Relaxed surfaces of IrSb (P63/mmc)

Miller indices refer to the conventional cell with roughly a = 4.0 Å, c = 5.6 Å. A slab's termination, or an adsorbate's site, needn't be the most stable one. Unless it was free, the lattice is the bulk crystal's, which may come from another functional.

A (10-10) slab (8 Ir and 8 Sb atoms), relaxed in r2SCAN:
16
Lattice="4.0287 0 0 0 5.5609 0 0 0 27.1129" pbc="T T F"
Sb 0 4.171 7.266
Ir 2.014 2.799 8.486
Ir 2.014 5.543 8.486
Sb 0 1.39 9.437
Sb 2.014 4.171 10.694
Ir 0 0.014 11.818
Ir 0 2.766 11.818
Sb 2.014 1.39 12.984
Sb 0 4.171 14.129
Ir 2.014 2.795 15.295
Ir 2.014 5.547 15.295
Sb 0 1.39 16.419
Sb 2.014 4.171 17.676
Ir 0 0.018 18.627
Ir 0 2.762 18.627
Sb 2.014 1.39 19.847

A (20-21) slab (28 Ir and 28 Sb atoms), relaxed in r2SCAN:
56
Lattice="8.0575 0 0 2.0144 11.6562 0 0 0 25.9716" pbc="T T F"
Sb 1.93 4.232 7.385
Sb 6.144 4.218 7.365
Ir 4.033 2.691 8.121
Ir 8.064 2.512 8.324
Sb 2.187 0.908 8.471
Sb 5.888 0.894 8.45
Sb 6.065 9.135 8.514
Sb 2.016 9.257 8.796
Ir 4.081 5.212 8.971
Ir 8.057 5.233 8.954
Ir 0.014 0.021 9.644
Ir 8.078 7.843 9.716
Ir 4.025 7.869 9.716
Ir 4.556 10.535 10.157
Ir 7.562 10.532 10.178
Sb 2.047 6.185 10.337
Sb 6.043 6.228 10.396
Sb 4.052 3.234 10.674
Sb 8.054 3.365 10.754
Ir 6.099 1.513 11.125
Ir 1.969 1.524 11.152
Sb 4.023 0.032 11.98
Sb 0.022 0.011 12.169
Ir 2.064 4.158 12.238
Sb 4.062 8.621 12.204
Sb 8.009 8.658 12.203
Ir 6.018 4.229 12.263
Ir 2.009 6.913 12.927
Ir 6.048 6.916 13.044
Ir 2.039 9.6 13.709
Ir 5.993 9.671 13.734
Sb 6.021 2.162 13.803
Sb 3.995 5.208 13.768
Sb 8.106 5.171 13.769
Sb 2.02 2.141 13.992
Ir 4.074 0.649 14.82
Ir 8.001 0.66 14.847
Sb 8.061 10.464 15.218
Sb 4.005 10.595 15.298
Sb 2.014 7.601 15.576
Sb 6.011 7.644 15.635
Ir 3.502 3.294 15.815
Ir 8.553 3.297 15.793
Ir 6.029 2.152 16.327
Ir 4.033 5.96 16.256
Ir 8.037 5.986 16.256
Ir 3.977 8.617 17.001
Ir 8.058 8.596 17.018
Sb 6.041 4.573 17.175
Sb 3.856 1.265 17.501
Sb 8.213 1.279 17.521
Sb 1.992 4.694 17.458
Ir 8.051 11.317 17.647
Ir 4.025 11.138 17.85
Sb 1.914 9.611 18.607
Sb 6.128 9.597 18.586

A (21-30) slab (16 Ir and 16 Sb atoms), relaxed in r2SCAN:
32
Lattice="5.5609 0 0 0 10.659 0 0 0 24.4301" pbc="T T F"
Sb 4.171 9.816 7.183
Sb 1.39 5.447 7.888
Ir 2.788 7.68 7.951
Ir 5.553 7.68 7.951
Sb 4.171 2.934 8.443
Ir 0 0.657 9.001
Ir 2.781 0.657 9.001
Sb 1.39 9.12 9.515
Sb 4.171 6.83 9.908
Ir 0.008 4.566 10.175
Ir 2.773 4.566 10.175
Sb 1.39 2.309 10.51
Sb 4.171 10.622 11.094
Ir 2.8 8.342 11.704
Ir 5.542 8.342 11.704
Sb 1.39 6.049 12.032
Sb 4.171 3.849 12.398
Ir 0.019 1.556 12.727
Ir 2.761 1.556 12.727
Sb 1.39 9.935 13.336
Sb 4.171 7.589 13.92
Ir 2.788 5.331 14.255
Ir 5.553 5.331 14.255
Sb 1.39 3.068 14.522
Sb 4.171 0.778 14.915
Ir 0 9.241 15.429
Ir 2.78 9.241 15.429
Sb 1.39 6.963 15.987
Ir 0.008 2.217 16.479
Ir 2.773 2.217 16.479
Sb 4.171 4.45 16.542
Sb 1.39 0.081 17.247

A (11-20) slab (14 Ir and 14 Sb atoms), relaxed in r2SCAN:
28
Lattice="5.5609 0 0 0 6.978 0 0 0 26.4062" pbc="T T F"
Sb 1.39 1.28 7.046
Sb 4.171 5.698 7.046
Ir 0 3.489 7.468
Ir 2.78 3.489 7.468
Ir 0 0 9.094
Ir 2.78 0 9.094
Sb 4.171 2.292 9.235
Sb 1.39 4.686 9.235
Sb 1.39 1.144 11.147
Sb 4.171 5.834 11.147
Ir 0 3.489 11.245
Ir 2.78 3.489 11.245
Ir 0 0 13.203
Ir 2.78 0 13.203
Sb 4.171 2.303 13.203
Sb 1.39 4.675 13.203
Ir 0 3.489 15.161
Ir 2.78 3.489 15.161
Sb 1.39 1.144 15.26
Sb 4.171 5.834 15.26
Sb 4.171 2.292 17.171
Sb 1.39 4.686 17.171
Ir 0 0 17.312
Ir 2.78 0 17.312
Ir 0 3.489 18.938
Ir 2.78 3.489 18.938
Sb 1.39 1.28 19.36
Sb 4.171 5.698 19.36
